Relaxed point defects in Zr3PbO8 (I-42m)

Each is one defect in a periodic cell, named by the atoms that it adds and removes. Nearby atoms may have rearranged, and its site needn't be the most stable one. Unless it was free, the lattice is the bulk crystal's, which may come from another functional.

O in place of one Zr atom (O41Pb5Zr14, charge +4), loosely relaxed in r2SCAN:
60
Lattice="7.7143 2.5714 -5.3264 -2.5714 7.7143 -5.3264 7.7143 2.5714 5.3264" pbc="T T T"
O 3.999 9.088 -9.102
Zr 5.043 7.763 -7.984
Zr 7.686 10.206 -7.899
O 6.53 8.717 -7.02
O 1.286 8.8 -6.862
O 8.949 11.542 -6.936
O 3.831 6.442 -6.845
O 8.97 9.02 -6.612
O 3.77 9.046 -6.527
O 6.658 6.19 -6.303
Zr 7.904 7.622 -5.512
Pb 5.069 5.202 -5.416
Pb 10.155 10.26 -5.363
Zr 2.452 7.714 -5.341
Pb 5.015 10.189 -5.312
O 6.049 3.667 -4.388
O 9.289 6.594 -4.321
O -1.197 6.769 -4.287
O 6.565 9.031 -4.318
O 11.483 9.078 -4.187
O 3.927 6.408 -4.122
O 9.08 11.551 -4.119
O 6.428 7.625 -3.957
O 1.383 6.524 -3.854
O 8.912 9.008 -3.866
O 3.747 8.951 -3.833
O 3.572 3.657 -3.573
O 8.48 4.04 -3.395
Zr 10.273 7.842 -2.884
Zr 5.079 2.476 -2.774
Zr 2.526 5.188 -2.804
O 7.739 4.813 -2.656
Zr 7.711 10.153 -2.601
Zr 4.922 7.644 -2.446
O 6.768 4.179 -2.049
O 1.38 3.896 -1.658
O 6.159 9.216 -1.702
O 3.827 6.146 -1.513
O 10.189 6.344 -1.352
O 8.935 8.811 -1.239
O 3.762 8.861 -1.169
O 4.452 3.594 -0.982
O 11.582 6.168 -0.991
O 6.222 6.666 -1.039
O 9.197 3.485 -0.881
O 1.093 1.43 -0.805
Pb 2.685 2.643 -0.169
Zr 15.26 5.118 -0.117
Zr 5.128 5.256 0.114
Pb 7.595 7.785 0.09
Zr 10.16 4.954 0.28
O 6.668 4.103 0.894
O 8.824 6.369 1.042
O 3.681 1.296 1.144
O 4.13 4.079 1.722
O 6.286 6.452 1.7
O 9.146 3.911 1.846
Zr 5.023 2.469 2.602
Zr 7.652 5.104 2.686
O 6.415 3.66 3.569

O in place of one Zr atom (O41Pb5Zr14, charge -2), loosely relaxed in r2SCAN:
60
Lattice="7.7143 2.5714 -5.3264 -2.5714 7.7143 -5.3264 7.7143 2.5714 5.3264" pbc="T T T"
Zr 5.014 7.742 -7.962
Zr 7.783 10.377 -7.946
O 6.495 8.984 -7.194
O 1.331 8.86 -6.956
O 6.361 6.534 -6.419
O 3.891 8.909 -6.361
O 9.032 9.05 -6.427
Pb 5.224 5.109 -5.358
Zr 2.552 7.621 -5.378
Zr 7.753 7.724 -5.356
O -1.965 7.71 -5.317
Pb 10.286 10.325 -5.223
O -1.148 6.868 -4.485
O 6.698 9.243 -4.477
O 9.198 6.64 -4.383
O 3.9 6.45 -4.272
O 11.582 8.936 -4.299
O 1.47 8.98 -4.203
O 6.225 3.973 -3.965
O 1.352 6.518 -3.683
O 6.624 6.595 -3.741
O 9.053 8.996 -3.665
O 4.044 9.068 -3.731
O 3.579 3.681 -3.599
O 11.715 6.452 -3.589
O 11.429 11.504 -3.622
O 9.162 4.129 -3.474
Zr 5.049 2.572 -2.661
Zr 2.439 5.103 -2.673
Zr 10.276 7.636 -2.662
Zr 7.707 10.224 -2.708
Zr 7.563 5.074 -2.613
Zr 5.048 7.563 -2.641
O 6.553 8.724 -1.911
O 3.978 6.059 -1.713
O 8.958 6.382 -1.705
O 14.061 6.535 -1.677
O 11.469 9.058 -1.677
O 1.138 3.88 -1.646
O 11.434 4.094 -1.598
O 6.342 3.767 -1.533
O 3.726 8.708 -1.337
O 6.348 6.272 -1.084
O 9.031 8.946 -1.067
O 3.825 3.675 -0.989
O 8.932 3.888 -0.965
O 11.407 6.567 -0.936
O 1.427 0.81 -0.831
Pb 7.589 7.708 -0.161
Pb 7.655 2.564 0.014
Zr 5.018 5.033 -0.002
Zr 10.226 5.187 0.048
Pb 2.559 2.45 0.148
O 8.869 6.485 1.015
O 11.458 3.844 1.054
O 6.488 3.991 1.079
O 6.351 6.614 1.576
O 9.055 4.04 1.902
Zr 7.552 5.267 2.573
Zr 5.26 2.491 2.716

O in place of one Zr atom (O41Pb5Zr14, charge -4), loosely relaxed in r2SCAN:
60
Lattice="7.7143 2.5714 -5.3264 -2.5714 7.7143 -5.3264 7.7143 2.5714 5.3264" pbc="T T T"
O 3.727 8.911 -8.838
Zr 5.182 7.788 -7.953
Zr 7.727 10.278 -7.985
O 1.414 8.751 -6.999
O 6.445 9.061 -6.87
O 6.452 6.557 -6.367
O 8.963 9.101 -6.379
O 3.929 8.882 -6.294
Pb 5.252 5.085 -5.467
Zr 2.639 7.634 -5.306
Zr 7.768 7.793 -5.304
Pb 10.315 10.42 -5.308
O 9.19 6.614 -4.433
O 4.045 6.378 -4.283
O 11.413 8.87 -4.313
O 6.373 9.028 -4.251
O 6.152 4.019 -3.937
O -1.024 6.273 -3.918
O 9.086 3.952 -3.656
O 6.729 6.58 -3.676
O 3.529 3.679 -3.632
O 11.643 6.5 -3.64
O 1.583 6.668 -3.603
O 3.786 8.835 -3.573
O 8.865 8.973 -3.606
Zr 5.047 2.588 -2.671
Zr 7.642 5.01 -2.656
Zr 5.25 7.633 -2.736
Zr 10.247 7.745 -2.681
Zr 7.615 10.413 -2.745
Zr 2.585 5.192 -2.647
O 1.1 4.117 -1.759
O 9.045 6.302 -1.778
O 13.981 6.628 -1.803
O 6.663 8.834 -1.79
O 11.519 3.998 -1.699
O 3.987 6.316 -1.663
O 11.577 9.028 -1.706
O 6.4 3.744 -1.561
O 1.347 1.469 -1.388
O 3.83 3.772 -1.069
O 8.99 3.87 -1.118
O 6.407 6.285 -1.062
O 4.045 9.132 -1.137
O 11.48 6.464 -1.016
O 9.246 8.764 -0.91
O 4.826 9.901 -0.311
Zr 10.183 5.231 -0.053
Pb 7.572 7.779 -0.118
Pb 2.496 2.454 0.011
Pb 7.707 2.59 -0.042
Zr 5.036 5.108 0.066
O 3.953 1.329 0.98
O 6.337 3.747 1.03
O 11.393 3.879 1.043
O 8.808 6.434 0.971
O 8.901 3.927 1.499
O 6.166 6.264 1.644
Zr 5.146 2.595 2.599
Zr 7.7 5.225 2.612

O in place of one Zr atom (O41Pb5Zr14, charge +1, atomic moments summing to 0.9 μB), loosely relaxed in r2SCAN:
60
Lattice="7.7143 2.5714 -5.3264 -2.5714 7.7143 -5.3264 7.7143 2.5714 5.3264" pbc="T T T"
O 3.977 9.049 -9.048
Zr 5.101 7.755 -7.988
Zr 7.653 10.286 -7.866
O 3.829 6.516 -6.962
O 9.045 11.543 -7.018
O 1.274 8.843 -6.92
O 6.448 8.844 -6.921
O 6.554 6.313 -6.467
O 8.914 8.998 -6.502
O 3.748 9.093 -6.459
Pb 10.204 10.295 -5.464
Pb 5.171 5.288 -5.285
Zr 7.703 7.64 -5.262
Zr 2.441 7.764 -5.342
Pb 5.139 10.206 -5.341
O 5.979 3.568 -4.471
O 3.643 6.32 -4.336
O 9.242 6.614 -4.28
O 11.482 9.045 -4.314
O -1.248 6.699 -4.222
O 6.437 9.047 -4.194
O 9.11 11.558 -4.176
O 6.363 6.586 -3.896
O 1.274 6.583 -3.761
O 3.723 8.873 -3.807
O 8.878 8.994 -3.811
O 3.563 3.682 -3.496
O 8.42 3.795 -3.348
Zr 10.329 7.886 -2.889
Zr 5.094 2.5 -2.75
Zr 2.479 5.253 -2.763
Zr 5.196 7.686 -2.653
Zr 7.694 10.199 -2.665
O 7.695 4.662 -2.603
O 6.675 4.047 -1.948
O 3.923 6.243 -1.696
O 1.337 3.92 -1.633
O 6.291 9.165 -1.634
O 10.252 6.376 -1.381
O 3.868 8.904 -1.159
O 8.978 8.867 -1.201
O 4.358 3.641 -0.971
O 11.654 6.225 -0.972
O 6.309 6.646 -1.049
O 1.073 1.437 -0.817
O 9.288 3.617 -0.831
Pb 2.615 2.686 -0.172
Zr 15.253 5.137 -0.06
Zr 5.181 5.256 0.02
Pb 7.603 7.847 0.061
Zr 10.22 5.064 0.3
O 6.659 4.04 0.901
O 8.842 6.449 1.041
O 3.663 1.345 1.098
O 6.29 6.453 1.633
O 4.158 4.101 1.712
O 9.188 4.022 1.86
Zr 5.116 2.505 2.575
Zr 7.661 5.159 2.676
O 6.498 3.671 3.533

O in place of one Zr atom (O41Pb5Zr14, charge +3, atomic moments summing to 0.9 μB), loosely relaxed in r2SCAN:
60
Lattice="7.7143 2.5714 -5.3264 -2.5714 7.7143 -5.3264 7.7143 2.5714 5.3264" pbc="T T T"
O 3.991 9.097 -9.083
Zr 5.054 7.772 -7.999
Zr 7.665 10.25 -7.906
O 6.535 8.725 -7.021
O 8.988 11.541 -6.969
O 3.842 6.443 -6.867
O 1.324 8.805 -6.872
O 8.974 9.031 -6.59
O 3.789 9.026 -6.505
O 6.667 6.188 -6.294
Zr 7.895 7.641 -5.508
Pb 5.064 5.211 -5.419
Pb 5.031 10.227 -5.352
Pb 10.153 10.293 -5.363
Zr 2.455 7.731 -5.334
O 5.998 3.645 -4.448
O 9.259 6.594 -4.311
O -1.212 6.71 -4.285
O 6.553 9.052 -4.314
O 11.479 9.084 -4.21
O 3.915 6.412 -4.133
O 9.087 11.579 -4.122
O 6.409 7.64 -3.971
O 1.371 6.547 -3.839
O 3.743 8.945 -3.817
O 8.899 9.022 -3.841
O 3.556 3.676 -3.554
O 8.457 3.824 -3.386
Zr 10.271 7.856 -2.882
Zr 5.098 2.529 -2.768
Zr 2.511 5.216 -2.792
O 7.715 4.673 -2.643
Zr 7.705 10.201 -2.588
Zr 4.924 7.67 -2.439
O 6.722 4.049 -1.964
O 1.363 3.916 -1.661
O 6.194 9.196 -1.69
O 3.838 6.163 -1.526
O 10.179 6.312 -1.402
O 8.959 8.825 -1.221
O 6.238 6.639 -1.053
O 3.797 8.882 -1.137
O 4.4 3.602 -0.964
O 11.58 6.18 -1.001
O 1.147 1.401 -0.879
O 9.262 3.481 -0.837
Pb 2.656 2.645 -0.153
Zr 15.267 5.164 -0.08
Zr 5.134 5.251 0.101
Pb 7.595 7.788 0.057
Zr 10.176 4.985 0.276
O 6.636 4.065 0.929
O 8.819 6.384 1.031
O 3.684 1.309 1.131
O 4.119 4.09 1.716
O 6.277 6.43 1.702
O 9.142 3.925 1.817
Zr 5.051 2.496 2.595
Zr 7.66 5.112 2.683
O 6.448 3.663 3.561

O in place of one Zr atom (O41Pb5Zr14, charge -1, atomic moments summing to 0.9 μB), loosely relaxed in r2SCAN:
60
Lattice="7.7143 2.5714 -5.3264 -2.5714 7.7143 -5.3264 7.7143 2.5714 5.3264" pbc="T T T"
Zr 5.011 7.746 -7.962
Zr 7.829 10.391 -7.916
O 6.464 9.035 -7.245
O 1.223 8.923 -6.902
O 6.353 6.57 -6.432
O 3.844 8.935 -6.377
O 9.035 9.057 -6.428
Pb 5.244 5.108 -5.354
Zr 2.579 7.614 -5.363
Zr 7.77 7.716 -5.351
O -2.109 7.704 -5.332
Pb 10.307 10.335 -5.226
O -1.371 6.869 -4.552
O 6.681 9.216 -4.473
O 9.168 6.588 -4.364
O 3.878 6.431 -4.261
O 11.601 8.926 -4.28
O 1.486 8.938 -4.169
O 8.879 11.529 -4.241
O 6.271 3.949 -3.986
O 1.273 6.466 -3.7
O 6.611 6.575 -3.746
O 9.048 8.964 -3.673
O 4.048 9.063 -3.739
O 3.62 3.689 -3.593
O 11.706 6.424 -3.603
O 11.399 11.486 -3.61
O 9.205 4.102 -3.499
Zr 2.454 5.105 -2.679
Zr 10.305 7.63 -2.664
Zr 7.721 10.2 -2.713
Zr 5.06 2.57 -2.644
Zr 7.596 5.073 -2.641
Zr 5.068 7.569 -2.646
O 6.573 8.717 -1.883
O 3.969 6.101 -1.71
O 8.961 6.397 -1.703
O 14.052 6.565 -1.691
O 11.459 9.068 -1.672
O 6.37 3.777 -1.551
O 1.155 3.875 -1.642
O 11.486 4.086 -1.575
O 3.77 8.742 -1.321
O 6.361 6.264 -1.109
O 9.013 8.993 -1.07
O 3.845 3.72 -0.997
O 8.969 3.893 -0.973
O 11.41 6.571 -0.935
O 1.243 0.803 -0.785
Pb 7.655 7.659 -0.184
Pb 7.67 2.571 -0.004
Zr 5.048 5.057 -0.014
Zr 10.268 5.169 0.063
Pb 2.635 2.465 0.166
O 8.905 6.44 1.024
O 6.495 4.004 1.077
O 6.394 6.682 1.546
O 9.041 4.008 1.946
Zr 7.566 5.282 2.563
Zr 5.294 2.504 2.715

O in place of one Zr atom (O41Pb5Zr14, charge -3, atomic moments summing to 0.9 μB), loosely relaxed in r2SCAN:
60
Lattice="7.7143 2.5714 -5.3264 -2.5714 7.7143 -5.3264 7.7143 2.5714 5.3264" pbc="T T T"
O 3.664 8.851 -8.812
Zr 5.183 7.771 -7.955
Zr 7.734 10.281 -7.995
O 1.416 8.783 -6.985
O 6.498 9.023 -6.894
O 6.444 6.538 -6.379
O 9.016 9.094 -6.35
O 3.975 8.849 -6.272
Pb 5.227 5.081 -5.48
Zr 2.637 7.634 -5.303
Zr 7.758 7.77 -5.333
Pb 10.251 10.372 -5.221
O 9.175 6.607 -4.433
O 4.027 6.364 -4.27
O 11.425 8.892 -4.326
O 6.396 9.014 -4.254
O 6.193 3.955 -4.02
O -1.114 6.315 -3.991
O 9.113 3.954 -3.665
O 11.64 6.506 -3.667
O 6.715 6.556 -3.701
O 3.532 3.703 -3.645
O 1.541 6.638 -3.622
O 8.885 9.002 -3.6
O 3.806 8.844 -3.53
Zr 5.274 7.628 -2.754
Zr 5.033 2.604 -2.691
Zr 7.66 5.002 -2.683
Zr 10.243 7.736 -2.687
Zr 7.609 10.415 -2.714
Zr 2.608 5.223 -2.629
O 1.084 4.157 -1.783
O 9.052 6.289 -1.781
O 11.602 3.917 -1.683
O 6.586 8.889 -1.741
O 11.579 8.998 -1.702
O 6.405 3.748 -1.593
O 3.973 6.407 -1.641
O 1.365 1.51 -1.386
O 3.832 3.822 -1.091
O 9.015 3.846 -1.129
O 6.422 6.297 -1.09
O 11.5 6.413 -1.049
O 3.938 9.183 -0.984
O 9.217 8.783 -0.932
O 4.753 9.919 -0.222
Zr 10.167 5.239 -0.057
Pb 7.574 7.779 -0.099
Pb 2.531 2.479 0.011
Pb 7.726 2.586 -0.033
Zr 5.07 5.123 0.047
O 3.974 1.339 0.988
O 6.336 3.748 1.008
O 11.406 3.897 1.038
O 8.795 6.407 0.956
O 8.912 3.913 1.503
O 6.172 6.263 1.636
Zr 5.137 2.61 2.595
Zr 7.711 5.226 2.619
O 6.297 4.032 3.527

O in place of one Pb atom (O41Pb4Zr15, charge +2, atomic moments summing to 1.7 μB), loosely relaxed in r2SCAN:
60
Lattice="7.7143 2.5714 -5.3264 -2.5714 7.7143 -5.3264 7.7143 2.5714 5.3264" pbc="T T T"
O 4.002 9.083 -8.625
Zr 5.291 7.522 -8.064
Zr 7.605 10.276 -7.951
O 6.596 8.771 -7.002
O 3.772 6.671 -6.925
O 1.545 8.866 -6.883
O 6.46 6.298 -6.498
O 9.04 8.984 -6.415
O 4.018 9.463 -5.994
Zr 7.687 7.69 -5.429
Pb 5.119 5.195 -5.309
Pb 10.239 10.256 -5.296
Zr 2.482 7.72 -5.186
O 6.337 3.772 -4.391
O -1.358 6.28 -4.284
O 3.82 6.392 -4.226
O 9.017 6.433 -4.239
O 6.409 8.918 -4.209
O 11.609 9.067 -4.244
O 6.504 6.581 -3.761
O 8.798 3.684 -3.685
O 3.703 3.798 -3.714
O 1.334 6.579 -3.703
O 8.954 8.941 -3.681
O 3.552 8.76 -3.549
Zr 5.077 2.67 -2.667
Zr 2.541 5.183 -2.676
Zr 7.722 5.185 -2.695
Zr 5.113 7.772 -2.644
Zr 10.355 7.76 -2.648
Zr 7.797 10.302 -2.631
O 6.193 4.166 -1.792
O 9.14 6.315 -1.654
O 6.324 9.172 -1.683
O 1.203 3.947 -1.644
O 3.972 6.304 -1.627
O 11.366 3.929 -1.538
O 8.931 3.945 -1.155
O 6.425 6.538 -1.152
O 1.353 1.317 -1.074
O 3.822 3.82 -1.123
O 11.617 6.462 -1.099
O 9.005 8.967 -1.072
O 3.846 8.955 -0.963
Zr 5.12 5.192 -0.156
Zr 5.192 10.293 -0.053
Pb 2.578 2.618 0.023
O 7.342 2.59 0.021
Pb 7.732 7.696 -0.046
Zr 10.306 5.148 0.075
O 6.635 3.482 0.721
O 11.722 3.931 1.14
O 8.964 6.461 1.095
O 3.74 1.338 1.167
O 6.34 6.025 1.526
O 4.09 4.021 1.612
O 9.281 3.993 1.635
Zr 7.851 5.088 2.632
Zr 5.029 2.524 2.733
O 6.638 3.614 3.42

O in place of one Pb atom (O41Pb4Zr15, charge +4), loosely relaxed in r2SCAN:
60
Lattice="7.7143 2.5714 -5.3264 -2.5714 7.7143 -5.3264 7.7143 2.5714 5.3264" pbc="T T T"
Zr 5.179 10.249 -10.564
O 4.131 9.196 -8.819
Zr 5.349 7.685 -8.063
Zr 7.756 10.184 -8.047
O 6.599 8.876 -6.966
O 3.827 6.789 -6.878
O 1.422 8.85 -6.824
O 6.507 6.319 -6.536
O 9.073 8.933 -6.524
O 3.672 9.467 -6.096
Pb 5.111 5.193 -5.455
Zr 7.804 7.662 -5.529
Pb 10.207 10.233 -5.375
Zr 2.558 7.717 -5.133
O 8.88 6.197 -4.372
O 6.054 8.147 -4.388
O -1.217 6.291 -4.305
O 6.395 4.017 -4.238
O 3.864 6.315 -4.181
O 11.53 9.101 -4.16
O 9.192 11.483 -4.042
O 1.415 6.521 -3.756
O 6.433 6.812 -3.832
O 8.799 8.83 -3.763
O 3.783 3.673 -3.667
O 11.682 6.607 -3.679
O 8.778 3.559 -3.536
O 3.469 8.761 -3.471
Zr 7.703 5.191 -2.957
Zr 2.603 5.129 -2.723
Zr 5.141 2.461 -2.641
Zr 10.433 7.964 -2.641
Zr 7.792 10.257 -2.56
Zr 4.96 7.792 -2.52
O 8.904 6.582 -1.786
O 1.278 3.874 -1.69
O 6.32 9.088 -1.707
O 6.596 3.804 -1.612
O 3.885 6.316 -1.525
O 11.332 3.849 -1.406
O 9.096 5.186 -1.423
O 6.373 6.348 -1.221
O 3.994 3.807 -1.117
O 11.43 6.518 -1.09
O 9.049 8.959 -1.102
O 1.281 1.258 -1.035
O 3.832 8.996 -0.925
O 7.01 2.942 -0.402
Pb 2.643 2.58 -0.101
Pb 7.714 7.608 -0.124
Zr 5.038 5.257 -0.003
Zr 10.432 5.082 0.3
O 6.462 3.589 0.695
O 9.002 6.426 1.068
O 3.7 1.328 1.207
O 6.332 6.127 1.542
O 9.219 3.861 1.603
Zr 7.81 5.046 2.626
Zr 4.932 2.535 2.748
O 6.454 3.718 3.463

O in place of one Pb atom (O41Pb4Zr15, charge -2), loosely relaxed in r2SCAN:
60
Lattice="7.7143 2.5714 -5.3264 -2.5714 7.7143 -5.3264 7.7143 2.5714 5.3264" pbc="T T T"
O 4.055 9.074 -8.772
Zr 5.294 7.584 -8.077
Zr 7.623 10.316 -7.881
O 3.77 6.72 -6.983
O 6.566 8.793 -6.974
O 1.407 8.905 -6.991
O 6.42 6.332 -6.433
O 9.015 8.96 -6.334
O 3.59 9.467 -6.075
Zr 7.588 7.75 -5.288
Pb 10.298 10.257 -5.33
Pb 5.145 5.117 -5.248
Zr 2.526 7.791 -5.222
O 6.351 3.675 -4.399
O -1.288 6.283 -4.26
O 3.756 6.353 -4.337
O 11.677 9.053 -4.302
O 8.953 6.399 -4.234
O 6.517 8.885 -4.098
O 8.831 3.668 -3.701
O 6.426 6.374 -3.724
O 11.705 6.59 -3.665
O 9.058 8.987 -3.656
O 3.792 3.81 -3.648
O 1.344 6.582 -3.623
O 3.599 8.696 -3.522
Zr 5.178 2.598 -2.662
Zr 2.593 5.179 -2.682
Zr 5.231 7.783 -2.684
Zr 7.732 10.272 -2.695
Zr 7.819 5.131 -2.628
Zr 10.386 7.8 -2.631
O 6.215 4.187 -1.821
O 1.239 3.924 -1.68
O 4.004 6.32 -1.698
O 9.08 6.494 -1.664
O 11.56 3.884 -1.606
O 6.358 9.163 -1.611
O 9.074 3.98 -1.205
O 3.822 3.876 -1.077
O 11.601 6.454 -1.096
O 6.463 6.554 -1.099
O 1.301 1.317 -1.048
O 3.928 8.941 -0.975
O 8.998 9.066 -1.042
Zr 5.195 5.159 -0.142
Pb 2.552 2.638 -0.021
O 7.052 2.577 0.006
Zr 10.277 5.062 -0.04
Pb 7.81 7.725 -0.021
Zr 5.205 10.234 0.004
O 6.242 3.459 0.779
O 3.744 1.357 1.12
O 11.68 3.908 1.051
O 9.031 6.445 1.058
O 9.216 3.997 1.639
O 6.383 6.075 1.574
Zr 5.142 2.549 2.642
Zr 7.857 5.107 2.669
O 6.623 3.663 3.484

O in place of one Pb atom (O41Pb4Zr15, charge -4), loosely relaxed in r2SCAN:
60
Lattice="7.7143 2.5714 -5.3264 -2.5714 7.7143 -5.3264 7.7143 2.5714 5.3264" pbc="T T T"
O 4.115 9.241 -8.762
Zr 5.285 7.688 -8.033
Zr 7.543 10.396 -7.941
O 6.621 8.867 -6.946
O 9.083 11.44 -6.934
O 6.576 6.322 -6.353
O 3.986 8.24 -6.359
O 9.121 8.66 -6.289
O 3.574 9.611 -6.015
Pb 10.294 10.181 -5.504
Pb 5.053 5.13 -5.399
Zr 7.686 2.599 -5.226
Zr 7.499 7.84 -5.207
Zr 2.435 7.897 -5.072
O 3.677 6.323 -4.395
O 6.337 3.893 -4.285
O 8.875 6.408 -4.329
O 11.689 9.123 -4.313
O 9.151 11.531 -4.272
O -1.216 6.451 -4.229
O 6.4 9.049 -4.096
O 11.522 6.553 -3.788
O 8.748 3.749 -3.677
O 3.829 3.768 -3.664
O 6.388 6.533 -3.662
O 8.951 8.98 -3.692
O 1.329 6.667 -3.582
O 3.56 8.808 -3.45
Zr 2.573 5.171 -2.748
Zr 7.697 5.211 -2.675
Zr 10.273 7.761 -2.723
Zr 7.721 10.331 -2.715
Zr 5.188 2.666 -2.596
Zr 5.201 7.87 -2.604
O 1.351 3.726 -1.919
O 11.897 8.658 -1.893
O 3.907 6.44 -1.802
O 8.891 6.614 -1.791
O 3.808 1.36 -1.652
O 6.257 4.195 -1.685
O 6.499 9.141 -1.569
O 9.125 4.069 -1.23
O 11.52 6.255 -1.155
O 3.884 3.985 -1.071
O 9.174 9.135 -1.072
O 1.183 1.291 -1.035
O 6.378 6.586 -1.015
O 4.12 8.84 -0.852
Pb 2.478 2.725 -0.199
Pb 7.798 7.817 -0.063
Zr 10.316 5.021 0.047
Zr 5.282 5.126 0.035
O 9.248 6.644 0.842
O 3.608 1.463 1.142
O 6.323 3.91 1.247
O 6.571 6.401 1.621
O 9.201 4.07 1.668
Zr 5.037 2.69 2.568
Zr 7.635 4.973 2.682
O 6.458 3.628 3.752

O in place of one Pb atom (O41Pb4Zr15, charge +1, atomic moments summing to 0.8 μB), loosely relaxed in r2SCAN:
60
Lattice="7.7143 2.5714 -5.3264 -2.5714 7.7143 -5.3264 7.7143 2.5714 5.3264" pbc="T T T"
O 4.044 9.111 -8.756
Zr 5.269 7.582 -8.097
Zr 7.623 10.25 -7.946
O 6.582 8.77 -6.998
O 3.779 6.696 -6.944
O 1.531 8.869 -6.907
O 6.46 6.306 -6.481
O 9.042 8.986 -6.395
O 3.904 9.487 -6.026
Zr 7.681 7.691 -5.418
Pb 5.123 5.177 -5.33
Pb 10.26 10.249 -5.268
Zr 2.508 7.735 -5.185
O 6.378 3.815 -4.386
O -1.282 6.313 -4.282
O 9.027 6.436 -4.256
O 11.6 9.017 -4.258
O 3.846 6.392 -4.24
O 6.403 8.936 -4.219
O 8.831 3.693 -3.66
O 3.727 3.775 -3.711
O 1.377 6.576 -3.669
O 6.533 6.59 -3.748
O 8.942 8.935 -3.658
O 3.559 8.748 -3.525
Zr 5.143 2.63 -2.691
Zr 2.567 5.159 -2.668
Zr 7.731 5.182 -2.697
Zr 5.119 7.765 -2.65
Zr 10.366 7.756 -2.656
Zr 7.777 10.311 -2.63
O 6.179 4.18 -1.828
O 9.138 6.332 -1.667
O 6.324 9.154 -1.678
O 11.349 3.944 -1.551
O 1.196 3.955 -1.649
O 3.982 6.299 -1.641
O 1.339 1.298 -1.053
O 3.821 3.824 -1.109
O 8.916 3.918 -1.114
O 6.438 6.523 -1.134
O 11.595 6.469 -1.09
O 9.019 8.992 -1.052
O 3.837 8.956 -0.961
Zr 5.135 5.17 -0.15
Pb 7.76 7.694 -0.057
Pb 2.576 2.602 0.01
O 7.256 2.599 0.012
Zr 5.178 10.265 -0.012
Zr 10.298 5.129 0.082
O 6.544 3.51 0.716
O 3.754 1.323 1.15
O 11.683 3.904 1.126
O 8.983 6.458 1.086
O 6.34 6.058 1.537
O 4.077 3.993 1.635
O 9.245 4 1.656
Zr 7.825 5.095 2.649
Zr 5.045 2.509 2.738
O 6.614 3.635 3.453

O in place of one Pb atom (O41Pb4Zr15, charge -1, atomic moments summing to 0.9 μB), loosely relaxed in r2SCAN:
60
Lattice="7.7143 2.5714 -5.3264 -2.5714 7.7143 -5.3264 7.7143 2.5714 5.3264" pbc="T T T"
O 4.032 9.075 -8.739
Zr 5.279 7.574 -8.078
Zr 7.581 10.312 -7.879
O 3.764 6.701 -6.973
O 6.57 8.779 -6.974
O 1.484 8.891 -6.955
O 6.432 6.321 -6.449
O 9.019 8.961 -6.337
O 3.799 9.455 -6.036
Pb 5.129 5.137 -5.272
Zr 7.586 7.754 -5.284
Pb 10.269 10.268 -5.305
Zr 2.484 7.764 -5.191
O 6.307 3.659 -4.431
O -1.306 6.289 -4.253
O 3.768 6.373 -4.315
O 11.646 9.047 -4.3
O 8.995 6.43 -4.211
O 6.479 8.899 -4.112
O 8.816 3.683 -3.711
O 3.752 3.818 -3.674
O 6.443 6.383 -3.742
O 1.346 6.612 -3.633
O 9.032 8.983 -3.64
O 3.589 8.724 -3.528
Zr 5.129 2.629 -2.704
Zr 2.567 5.189 -2.678
Zr 5.226 7.787 -2.7
Zr 7.74 10.287 -2.671
Zr 7.812 5.145 -2.626
Zr 10.394 7.777 -2.647
O 6.209 4.168 -1.829
O 1.247 3.923 -1.66
O 4.009 6.297 -1.685
O 11.505 3.89 -1.579
O 9.096 6.47 -1.649
O 6.35 9.156 -1.613
O 9.018 3.959 -1.188
O 1.314 1.306 -1.054
O 3.846 3.834 -1.091
O 11.597 6.447 -1.108
O 6.461 6.545 -1.127
O 3.901 8.934 -0.974
O 8.986 9.056 -1.03
Zr 5.151 5.189 -0.177
Pb 2.54 2.64 -0.02
O 7.189 2.569 -0.001
Zr 10.236 5.071 -0.032
Pb 7.778 7.724 -0.027
Zr 5.19 10.238 -0.008
O 6.475 3.472 0.726
O 3.752 1.384 1.131
O 11.658 3.917 1.072
O 8.996 6.461 1.075
O 6.357 6.055 1.548
O 4.069 4.023 1.638
O 9.23 4.015 1.654
Zr 5.091 2.521 2.692
Zr 7.848 5.117 2.666
O 6.625 3.641 3.438

O in place of one Pb atom (O41Pb4Zr15, charge -3, atomic moments summing to 0.9 μB), loosely relaxed in r2SCAN:
60
Lattice="7.7143 2.5714 -5.3264 -2.5714 7.7143 -5.3264 7.7143 2.5714 5.3264" pbc="T T T"
O 4.096 9.19 -8.676
Zr 5.323 7.683 -8.031
Zr 7.534 10.438 -7.95
O 6.688 8.867 -6.973
O 9.064 11.487 -6.914
O 6.499 6.364 -6.409
O 9.17 8.63 -6.257
O 4.269 8.458 -6.027
O 3.524 9.573 -5.959
Pb 10.292 10.189 -5.467
Pb 5.061 5.167 -5.384
Zr 7.712 2.584 -5.261
Zr 7.519 7.833 -5.223
Zr 2.411 7.814 -5.039
O 3.662 6.303 -4.351
O 6.294 3.812 -4.35
O 8.852 6.386 -4.336
O 11.696 9.097 -4.307
O 9.152 11.567 -4.277
O -1.216 6.445 -4.236
O 6.422 9.022 -4.097
O 11.523 6.564 -3.779
O 3.787 3.777 -3.705
O 8.732 3.758 -3.712
O 6.357 6.488 -3.71
O 8.959 8.984 -3.674
O 1.344 6.682 -3.545
O 3.55 8.794 -3.436
Zr 5.145 2.702 -2.675
Zr 2.551 5.168 -2.719
Zr 7.712 5.223 -2.671
Zr 10.301 7.795 -2.716
Zr 7.722 10.322 -2.699
Zr 5.187 7.839 -2.618
O 1.326 3.713 -1.886
O 3.926 6.399 -1.776
O 8.915 6.633 -1.791
O 11.708 8.919 -1.788
O 3.905 1.326 -1.659
O 6.256 4.166 -1.746
O 6.474 9.108 -1.586
O 9.113 4.091 -1.253
O 11.541 6.343 -1.172
O 1.248 1.239 -1.076
O 3.886 3.933 -1.102
O 6.386 6.542 -1.062
O 9.095 9.152 -1.026
O 4.104 8.838 -0.848
Pb 2.479 2.704 -0.182
Pb 7.765 7.776 -0.082
Zr 10.327 5.044 0.018
Zr 5.255 5.12 -0.015
O 9.179 6.608 0.885
O 3.618 1.434 1.141
O 6.316 3.88 1.17
O 9.223 4.053 1.638
O 6.533 6.376 1.593
Zr 5.065 2.698 2.561
Zr 7.672 4.967 2.606
O 6.511 3.646 3.69
